Relaxed structures: P-3m1 Cs2PtC2(10-10) on Fd-3m Si(100)

1 cell of Cs2PtC2(10-10) on 2 of Si(100), with [1-210] along [001]; the film is strained by +4.5% and −3.7% in the plane and +0.7% along its normal. The learned potential PET-MAD placed the film on the substrate, for up to three pairs of terminations. DFT then relaxed up to 6 Å on each side of the interface, with the rest of the substrate held and the rest of the film rigid, and the same atoms of each slab alone.

The interface (10 C, 10 Cs, 4 H, 5 Pt and 34 Si atoms), relaxed in r2SCAN+rVV10:
63
Lattice="3.8403 3.8403 0 -3.8403 3.8403 0 0 0 60.48" pbc="T T F"
H -1.918 5.5 6.693
H 1.923 5.5 6.693
H -1.926 3.691 7.843
H 1.915 3.691 7.843
Si -1.921 2.223 8.067
Si 1.92 2.223 8.067
Si -0.001 1.895 9.358
Si -0.001 5.736 9.358
Si 0 3.818 10.715
Si 0 7.658 10.715
Si -1.921 3.842 12.071
Si 1.92 3.842 12.071
Si -1.92 1.92 13.425
Si 1.92 1.92 13.425
Si 0 1.92 14.783
Si 0 5.76 14.783
Si 0 0 16.141
Si 0 3.84 16.141
Si -1.92 3.84 17.498
Si 1.92 3.84 17.498
Si -1.92 1.92 18.856
Si 1.92 1.92 18.856
Si 0 1.92 20.214
Si 0 5.76 20.214
Si 0 0 21.572
Si 0 3.84 21.572
Si -1.92 3.84 22.93
Si 1.92 3.84 22.93
Si -1.92 1.92 24.287
Si 1.92 1.92 24.287
Si -0.008 1.904 25.604
Si 0.018 5.757 25.695
Si 0.043 0.055 27.05
Si 0.027 3.764 27.014
Si 1.959 3.701 28.407
Si -1.835 3.976 28.455
Si 1.025 5.771 28.918
Si -1.05 5.785 29.906
Cs -0.366 1.597 31.091
Pt -0.937 5.909 32.298
C 1.463 3.556 32.538
C 0.555 4.449 32.505
Cs -2.036 3.189 34.166
Cs 1.669 3.299 35.78
C -0.645 1.756 37.432
C -1.506 2.706 37.42
Pt -2.994 4.146 37.424
Cs -0.029 5.047 39.088
Cs -0.193 1.336 40.678
C 1.275 3.676 42.347
C 0.415 4.626 42.335
Pt -1.074 6.066 42.339
Cs -1.949 3.127 44.003
Cs 1.728 3.256 45.593
C -0.645 1.756 47.262
C -1.506 2.706 47.25
Pt -2.994 4.146 47.254
Cs -0.029 5.047 48.918
Cs -0.147 1.324 50.458
C 0.328 4.673 52.126
C 1.232 3.77 52.157
Pt -1.139 6.137 52.155
Cs -1.824 2.983 53.756

The strained slab of P-3m1 Cs2PtC2(10-10) alone (10 C, 10 Cs and 5 Pt atoms), relaxed in r2SCAN+rVV10:
25
Lattice="3.8403 3.8403 0 -3.8403 3.8403 0 0 0 36" pbc="T T F"
Cs -0.296 1.368 6.609
C 1.366 3.547 8.184
C 0.461 4.452 8.153
Pt -1.006 5.92 8.167
Cs -1.978 3.057 9.876
Cs 1.751 3.185 11.429
C -0.589 1.675 13.104
C -1.449 2.624 13.092
Pt -2.938 4.065 13.096
Cs 0.027 4.965 14.76
Cs -0.136 1.254 16.35
C 1.331 3.595 18.019
C 0.471 4.544 18.008
Pt -1.018 5.985 18.011
Cs -1.893 3.045 19.675
Cs 1.784 3.174 21.265
C -0.589 1.675 22.934
C -1.449 2.624 22.922
Pt -2.938 4.065 22.926
Cs 0.027 4.965 24.59
Cs -0.091 1.243 26.13
C 1.288 3.689 27.829
C 0.384 4.592 27.798
Pt -1.083 6.056 27.827
Cs -1.768 2.901 29.428
